Relaxed structures from a DFT study of interstitial N at the perfect screw dislocation in Si (Fd-3m)

They can include metastable forms and reference structures, such as a clean host or a free molecule. Learned potentials proposed many of the starting structures, and made any amorphous part.

The defect in the dipole's cell (NSi576, net moment 1 μB), relaxed in r2SCAN:
577
Lattice="20.3435 -18.8596 1.9249 19.8426 18.8596 -1.9245 0 0 15.3992" pbc="T T T"
Si 28.891 9.823 -0.944
Si 13.283 8.963 -0.704
Si 26.66 9.073 -0.728
Si 13.279 6.607 -0.635
Si 15.501 9.773 -0.562
Si 24.409 13.01 -0.569
Si 17.766 5.874 -0.468
Si 24.448 5.923 -0.532
Si 19.985 6.681 -0.454
Si 19.974 9.038 -0.496
Si 22.196 9.844 -0.534
Si 15.497 12.132 -0.533
Si 22.186 12.203 -0.482
Si 17.716 12.934 -0.446
Si 17.796 3.52 -0.328
Si 17.691 15.29 -0.312
Si 19.902 16.105 -0.287
Si 13.572 -0.451 0.047
Si 15.739 0.363 -0.034
Si 39.02 0.386 0.018
Si 19.825 18.457 -0.037
Si 5.583 0.441 0.086
Si 29.074 0.507 0.263
Si 24.667 -3.496 0.38
Si 13.505 -2.809 0.359
Si 5.48 2.785 0.362
Si 34.519 3.523 0.449
Si 26.897 -2.692 0.515
Si 11.319 -3.697 0.648
Si 32.06 0.56 0.561
Si 7.714 3.507 0.608
Si 11.306 -6.015 0.726
Si 32.258 2.871 0.697
Si 7.709 5.881 0.699
Si 29.146 -6.664 0.816
Si 30.021 6.683 0.87
Si 30.023 9.041 0.933
Si 9.925 6.651 1.041
Si 9.925 9.016 0.956
Si 9.054 -6.678 1.052
Si 31.358 -5.873 1.152
Si 31.342 -3.484 1.225
Si 27.768 3.676 1.235
Si 27.774 5.998 1.174
Si 12.16 9.767 1.172
Si 25.547 9.851 1.243
Si 12.204 2.676 1.345
Si 14.412 5.84 1.335
Si 25.543 12.216 1.306
Si 6.758 -2.663 1.383
Si 16.634 6.643 1.431
Si 23.329 6.706 1.402
Si 16.626 8.999 1.378
Si 23.32 9.064 1.374
Si 18.846 9.805 1.428
Si 14.376 12.924 1.376
Si 4.539 -3.486 1.506
Si 33.572 -2.757 1.504
Si 25.586 2.79 1.519
Si 14.427 3.483 1.485
Si 21.109 5.902 1.477
Si 18.836 12.16 1.472
Si 21.053 12.967 1.466
Si 10.283 -0.547 1.606
Si 18.923 2.734 1.629
Si 21.135 3.546 1.606
Si 21.022 15.322 1.609
Si 25.589 0.427 1.795
Si 16.79 -0.431 1.947
Si 23.401 -0.378 1.888
Si 2.177 0.415 1.913
Si 12.405 0.354 1.881
Si 18.999 0.384 1.892
Si 33.558 -0.42 1.981
Si 6.668 -0.339 2.031
Si 35.755 0.391 1.978
Si 19.141 -16.122 2.198
Si 21.355 -15.308 2.211
Si 21.292 -3.533 2.197
Si 16.837 -2.782 2.18
Si 23.506 -2.72 2.238
Si 21.342 -12.952 2.339
Si 19.097 -6.691 2.336
Si 21.316 -5.887 2.341
Si 14.623 -3.584 2.289
Si 35.662 2.733 2.306
Si 4.353 3.573 2.288
Si 16.889 -12.197 2.392
Si 23.562 -12.149 2.408
Si 16.883 -9.843 2.433
Si 23.565 -9.791 2.437
Si 19.104 -9.046 2.384
Si 14.634 -5.938 2.423
Si 14.666 -12.981 2.496
Si 25.795 -6.627 2.501
Si 10.151 -2.769 2.516
Si 12.416 -9.08 2.635
Si 25.786 -8.984 2.569
Si 12.418 -6.733 2.638
Si 28.053 -3.494 2.561
Si 28.033 -5.863 2.685
Si 8.81 2.865 2.655
Si 31.123 3.615 2.682
Si 28.848 0.563 2.829
Si 31.14 5.948 2.769
Si 8.703 0.56 2.934
Si 28.892 9.839 2.914
Si 7.932 -5.861 3.043
Si 11.058 5.846 3.034
Si 32.505 -6.737 3.077
Si 28.901 2.878 3.094
Si 13.279 8.991 3.144
Si 26.663 9.077 3.148
Si 7.941 -3.492 3.161
Si 30.259 -2.758 3.196
Si 11.06 3.48 3.177
Si 13.284 6.629 3.216
Si 26.665 6.719 3.155
Si 24.444 5.93 3.324
Si 15.504 9.778 3.285
Si 22.192 9.837 3.313
Si 15.497 12.136 3.311
Si 24.405 13 3.27
Si 34.702 -3.574 3.42
Si 24.464 3.574 3.442
Si 17.761 5.865 3.378
Si 19.98 6.675 3.391
Si 19.971 9.032 3.351
Si 22.184 12.196 3.366
Si 17.715 12.938 3.404
Si 3.389 -2.718 3.488
Si 15.568 2.695 3.466
Si 17.785 3.509 3.516
Si 17.691 15.294 3.54
Si 36.92 -2.778 3.554
Si 22.254 2.767 3.551
Si 19.902 16.107 3.57
Si 26.8 -0.333 3.71
Si 3.23 -0.379 3.827
Si 20.124 -0.4 3.838
Si 36.903 -0.427 3.836
Si 15.612 0.355 3.822
Si 22.321 0.416 3.797
Si 13.384 -0.458 3.928
Si 5.397 0.435 3.902
Si 39.098 0.389 3.866
Si 19.843 18.456 3.855
Si 32.523 0.384 3.962
Si 22.485 -16.095 4.109
Si 17.959 -3.563 4.12
Si 20.172 -2.75 4.092
Si 18.036 -15.33 4.163
Si 24.646 -3.484 4.226
Si 13.491 -2.801 4.208
Si 30.407 -0.548 4.154
Si 5.466 2.793 4.213
Si 18.012 -12.975 4.293
Si 24.684 -12.933 4.335
Si 20.231 -12.173 4.276
Si 20.225 -9.816 4.311
Si 22.447 -9.014 4.348
Si 15.761 -6.713 4.336
Si 22.444 -6.655 4.292
Si 17.98 -5.916 4.255
Si 26.867 -2.664 4.338
Si 34.523 3.508 4.29
Si 15.764 -9.066 4.375
Si 24.666 -5.848 4.381
Si 32.3 2.714 4.446
Si 13.543 -12.206 4.468
Si 26.908 -12.153 4.502
Si 13.545 -9.86 4.52
Si 26.91 -9.798 4.51
Si 11.258 -3.52 4.462
Si 7.652 3.681 4.494
Si 11.265 -5.893 4.562
Si 7.666 5.999 4.564
Si 29.15 -6.69 4.673
Si 30.004 6.708 4.742
Si 29.14 -9.048 4.752
Si 9.929 9.015 4.807
Si 30.012 9.058 4.797
Si 9.049 -6.659 4.91
Si 9.92 6.659 4.886
Si 31.402 -6.024 4.993
Si 27.797 5.901 5.042
Si 12.161 9.758 5.047
Si 31.417 -3.702 5.057
Si 27.8 3.526 5.128
Si 25.531 9.874 5.093
Si 6.765 -2.694 5.206
Si 12.214 2.646 5.223
Si 14.411 5.826 5.181
Si 16.628 8.992 5.223
Si 23.313 9.066 5.225
Si 25.528 12.228 5.16
Si 14.384 12.9 5.235
Si 4.543 -3.502 5.346
Si 14.436 3.465 5.338
Si 21.101 5.905 5.326
Si 16.635 6.634 5.279
Si 23.318 6.709 5.253
Si 18.849 9.803 5.277
Si 18.839 12.161 5.321
Si 21.059 12.97 5.317
Si 33.597 -2.806 5.364
Si 25.576 2.788 5.375
Si 8.68 0.528 5.457
Si 18.913 2.737 5.475
Si 21.125 3.55 5.453
Si 21.029 15.327 5.46
Si 25.68 0.441 5.637
Si 6.557 -0.372 5.741
Si 16.79 -0.432 5.748
Si 23.46 -0.373 5.742
Si 18.983 0.385 5.713
Si 33.676 -0.453 5.755
Si 2.199 0.413 5.821
Si 35.836 0.367 5.81
Si 12.302 0.323 5.875
Si 19.166 -16.12 6.047
Si 16.83 -2.781 6.021
Si 21.376 -15.312 6.06
Si 14.618 -3.587 6.135
Si 21.292 -3.529 6.051
Si 23.507 -2.716 6.095
Si 35.676 2.709 6.139
Si 4.354 3.57 6.146
Si 21.354 -12.956 6.189
Si 16.887 -12.201 6.242
Si 19.103 -9.045 6.237
Si 19.096 -6.69 6.19
Si 21.316 -5.885 6.193
Si 23.573 -12.155 6.259
Si 16.881 -9.845 6.285
Si 23.566 -9.8 6.286
Si 25.786 -6.658 6.344
Si 14.635 -5.939 6.265
Si 14.665 -12.995 6.351
Si 25.792 -9.02 6.413
Si 12.409 -6.716 6.442
Si 28.007 -3.511 6.377
Si 8.815 2.75 6.362
Si 12.407 -9.07 6.463
Si 28.011 -5.877 6.525
Si 10.162 -2.879 6.51
Si 31.12 3.501 6.473
Si 31.134 5.87 6.584
Si 30.355 -0.588 6.657
Si 10.265 -0.574 6.783
Si 28.884 9.84 6.77
Si 7.915 -5.857 6.903
Si 30.254 -2.9 6.895
Si 11.04 5.837 6.877
Si 32.51 -6.752 6.971
Si 7.912 -3.492 7.04
Si 11.027 3.471 7
Si 26.649 6.733 6.968
Si 13.286 8.948 6.991
Si 26.653 9.082 6.976
Si 28.905 2.772 7.065
Si 13.28 6.597 7.062
Si 15.506 9.755 7.133
Si 24.409 13.008 7.133
Si 17.766 5.874 7.233
Si 24.438 5.929 7.17
Si 19.986 6.68 7.246
Si 19.974 9.037 7.205
Si 22.195 9.842 7.167
Si 15.506 12.108 7.16
Si 22.186 12.201 7.22
Si 34.715 -3.607 7.278
Si 3.404 -2.721 7.335
Si 15.585 2.705 7.327
Si 24.451 3.574 7.295
Si 17.716 12.93 7.256
Si 36.919 -2.788 7.413
Si 22.24 2.767 7.396
Si 17.797 3.52 7.373
Si 17.688 15.287 7.396
Si 19.897 16.103 7.42
Si 32.376 0.326 7.572
Si 22.287 0.414 7.62
Si 3.351 -0.38 7.704
Si 13.575 -0.449 7.747
Si 20.083 -0.402 7.674
Si 26.645 -0.38 7.674
Si 36.884 -0.439 7.712
Si 15.744 0.364 7.665
Si 39.065 0.384 7.73
Si 19.802 18.452 7.702
Si 5.579 0.437 7.794
Si 20.157 -2.752 7.94
Si 28.754 0.542 7.932
Si 22.486 -16.093 7.974
Si 18.042 -15.334 8.006
Si 17.946 -3.562 7.968
Si 18.014 -12.98 8.139
Si 20.232 -12.178 8.121
Si 22.436 -6.666 8.141
Si 17.968 -5.918 8.105
Si 24.639 -3.511 8.076
Si 13.507 -2.807 8.06
Si 5.475 2.781 8.066
Si 34.519 3.474 8.115
Si 24.686 -12.934 8.196
Si 20.223 -9.823 8.159
Si 15.754 -9.075 8.225
Si 22.444 -9.022 8.195
Si 15.748 -6.718 8.188
Si 24.658 -5.869 8.227
Si 26.857 -2.705 8.204
Si 32.3 2.65 8.244
Si 13.524 -12.217 8.311
Si 11.319 -3.693 8.35
Si 7.71 3.501 8.31
Si 26.902 -12.137 8.401
Si 13.524 -9.853 8.364
Si 26.905 -9.788 8.388
Si 11.306 -6.011 8.429
Si 7.705 5.874 8.4
Si 29.14 -6.69 8.515
Si 29.141 -9.05 8.602
Si 30.014 6.68 8.571
Si 30.021 9.039 8.638
Si 9.921 6.639 8.741
Si 9.921 9 8.656
Si 9.051 -6.666 8.76
Si 31.364 -5.946 8.845
Si 31.362 -3.585 8.908
Si 27.752 3.688 8.945
Si 27.763 6.008 8.877
Si 12.16 9.733 8.871
Si 25.545 9.851 8.95
Si 12.204 2.677 9.046
Si 14.411 5.841 9.038
Si 25.543 12.217 9.01
Si 6.757 -2.663 9.086
Si 16.634 6.641 9.133
Si 23.327 6.706 9.109
Si 16.625 8.998 9.082
Si 23.319 9.064 9.077
Si 18.846 9.803 9.13
Si 14.377 12.874 9.067
Si 4.538 -3.488 9.209
Si 33.58 -2.829 9.194
Si 25.569 2.792 9.222
Si 14.427 3.483 9.187
Si 21.108 5.902 9.181
Si 18.835 12.159 9.175
Si 21.052 12.966 9.169
Si 10.284 -0.545 9.306
Si 18.922 2.735 9.334
Si 21.135 3.545 9.313
Si 21.019 15.32 9.313
Si 33.487 -0.482 9.454
Si 25.491 0.431 9.516
Si 23.33 -0.385 9.602
Si 2.161 0.409 9.636
Si 12.407 0.355 9.582
Si 19 0.385 9.601
Si 35.692 0.351 9.627
Si 16.791 -0.43 9.652
Si 6.668 -0.34 9.736
Si 19.154 -16.123 9.9
Si 21.364 -15.309 9.914
Si 21.278 -3.542 9.898
Si 16.837 -2.782 9.883
Si 23.487 -2.727 9.937
Si 21.344 -12.954 10.041
Si 19.089 -6.7 10.037
Si 21.307 -5.896 10.042
Si 14.623 -3.585 9.991
Si 35.647 2.698 9.987
Si 4.346 3.566 9.993
Si 16.879 -12.218 10.087
Si 23.562 -12.154 10.11
Si 16.875 -9.859 10.132
Si 23.561 -9.798 10.137
Si 19.097 -9.057 10.084
Si 14.634 -5.939 10.124
Si 14.655 -13.021 10.184
Si 25.782 -6.643 10.197
Si 28.021 -3.523 10.238
Si 10.152 -2.767 10.217
Si 12.413 -9.082 10.337
Si 25.78 -8.996 10.268
Si 12.418 -6.734 10.339
Si 31.155 3.484 10.288
Si 28.017 -5.887 10.375
Si 28.765 0.562 10.41
Si 8.809 2.866 10.356
Si 31.151 5.852 10.42
Si 8.705 0.561 10.635
Si 28.893 9.835 10.616
Si 7.93 -5.856 10.749
Si 11.057 5.845 10.737
Si 32.506 -6.784 10.775
Si 30.244 -2.847 10.821
Si 28.911 2.855 10.777
Si 7.942 -3.489 10.864
Si 11.059 3.479 10.879
Si 13.283 6.629 10.923
Si 26.67 6.713 10.867
Si 13.276 8.99 10.855
Si 26.665 9.072 10.853
Si 24.447 5.927 11.03
Si 15.502 9.777 10.991
Si 22.192 9.837 11.016
Si 15.491 12.134 11.021
Si 24.405 12.999 10.972
Si 34.706 -3.64 11.102
Si 17.759 5.866 11.082
Si 19.98 6.675 11.094
Si 19.971 9.031 11.053
Si 22.184 12.194 11.067
Si 17.71 12.938 11.106
Si 3.386 -2.719 11.191
Si 15.568 2.697 11.169
Si 17.785 3.51 11.22
Si 24.471 3.571 11.155
Si 17.679 15.295 11.243
Si 36.895 -2.792 11.26
Si 22.259 2.765 11.259
Si 19.891 16.107 11.271
Si 26.765 -0.346 11.378
Si 32.471 0.347 11.423
Si 3.23 -0.38 11.537
Si 15.612 0.356 11.526
Si 22.316 0.415 11.531
Si 19.804 18.456 11.548
Si 30.361 -0.613 11.592
Si 13.385 -0.457 11.63
Si 20.121 -0.401 11.556
Si 36.75 -0.444 11.567
Si 5.397 0.435 11.607
Si 38.99 0.371 11.586
Si 22.476 -16.1 11.819
Si 17.958 -3.567 11.823
Si 20.171 -2.754 11.798
Si 18.02 -15.349 11.857
Si 24.635 -3.494 11.92
Si 13.492 -2.801 11.909
Si 5.465 2.793 11.915
Si 18.002 -12.991 11.99
Si 24.677 -12.941 12.038
Si 20.222 -12.183 11.975
Si 20.218 -9.825 12.011
Si 22.441 -9.022 12.047
Si 15.758 -6.723 12.036
Si 22.437 -6.663 11.991
Si 17.977 -5.922 11.956
Si 26.853 -2.676 12.02
Si 34.506 3.483 11.971
Si 15.758 -9.08 12.073
Si 24.659 -5.857 12.079
Si 32.297 2.656 12.113
Si 13.536 -12.237 12.154
Si 26.901 -12.164 12.203
Si 13.539 -9.883 12.214
Si 26.901 -9.812 12.21
Si 11.258 -3.52 12.162
Si 7.652 3.682 12.196
Si 11.266 -5.894 12.262
Si 7.666 6 12.266
Si 29.131 -6.716 12.366
Si 30.026 6.658 12.412
Si 29.13 -9.068 12.45
Si 9.927 9.02 12.51
Si 30.022 9.022 12.48
Si 9.05 -6.661 12.612
Si 9.92 6.662 12.588
Si 31.384 -6.074 12.677
Si 31.381 -3.769 12.722
Si 27.817 5.874 12.742
Si 27.839 3.492 12.835
Si 12.156 9.774 12.755
Si 25.533 9.872 12.794
Si 6.766 -2.693 12.907
Si 12.213 2.647 12.923
Si 14.41 5.828 12.886
Si 16.626 8.997 12.93
Si 23.315 9.065 12.926
Si 25.53 12.227 12.86
Si 14.371 12.919 12.941
Si 4.545 -3.503 13.046
Si 33.568 -2.902 13.01
Si 14.434 3.467 13.04
Si 21.103 5.904 13.028
Si 16.632 6.638 12.983
Si 23.321 6.707 12.957
Si 18.848 9.804 12.977
Si 18.838 12.162 13.02
Si 21.058 12.971 13.015
Si 25.605 2.776 13.078
Si 8.685 0.53 13.156
Si 18.915 2.735 13.178
Si 21.128 3.549 13.157
Si 21.03 15.328 13.155
Si 33.412 -0.575 13.301
Si 6.564 -0.371 13.44
Si 18.981 0.384 13.425
Si 25.755 0.434 13.364
Si 16.788 -0.434 13.453
Si 23.511 -0.373 13.458
Si 2.174 0.413 13.516
Si 12.301 0.323 13.575
Si 35.596 0.33 13.572
Si 16.83 -2.783 13.722
Si 19.129 -16.135 13.755
Si 21.35 -15.326 13.765
Si 14.618 -3.59 13.834
Si 21.302 -3.528 13.754
Si 23.522 -2.716 13.8
Si 4.349 3.572 13.845
Si 21.34 -12.968 13.89
Si 16.877 -12.213 13.938
Si 19.099 -9.05 13.936
Si 19.097 -6.693 13.891
Si 21.318 -5.886 13.895
Si 35.605 2.692 13.856
Si 14.656 -13.015 14.042
Si 23.561 -12.164 13.96
Si 16.877 -9.854 13.984
Si 23.559 -9.808 13.987
Si 25.779 -6.668 14.042
Si 14.633 -5.944 13.964
Si 30.415 -0.669 14.031
Si 25.786 -9.028 14.113
Si 12.409 -6.725 14.139
Si 27.985 -3.527 14.061
Si 8.818 2.753 14.062
Si 12.409 -9.081 14.156
Si 28.001 -5.888 14.216
Si 10.162 -2.88 14.209
Si 31.151 3.494 14.174
Si 31.152 5.862 14.277
N 32.08 -0.16 14.386
Si 30.226 -2.925 14.543
Si 10.265 -0.575 14.483
Si 7.916 -5.858 14.602
Si 11.041 5.842 14.578
Si 32.495 -6.73 14.681
Si 7.913 -3.493 14.739
Si 11.028 3.475 14.701
Si 26.663 6.722 14.662
Si 28.962 2.744 14.781
Si 34.689 -3.581 14.979
Si 3.405 -2.72 15.031
Si 15.585 2.703 15.026
Si 24.467 3.567 14.991
Si 36.902 -2.784 15.113
Si 22.253 2.765 15.095
Si 22.316 0.412 15.323
Si 3.356 -0.377 15.387
Si 20.102 -0.402 15.376
Si 26.849 -0.357 15.386
Si 36.819 -0.434 15.403
Si 20.165 -2.751 15.64
Si 22.478 -16.093 15.672
Si 17.993 -15.359 15.714
Si 17.951 -3.56 15.667
Si 17.994 -12.996 15.84
Si 20.217 -12.188 15.821
Si 22.444 -6.661 15.841
Si 17.971 -5.916 15.804
Si 24.685 -12.932 15.896
Si 20.22 -9.828 15.859
Si 15.756 -9.072 15.923
Si 22.443 -9.021 15.895
Si 15.751 -6.716 15.886
Si 24.67 -5.859 15.927
Si 13.534 -12.214 16.007
Si 26.902 -12.131 16.101
Si 13.528 -9.851 16.061
Si 26.908 -9.779 16.088
Si 29.145 -9.031 16.303
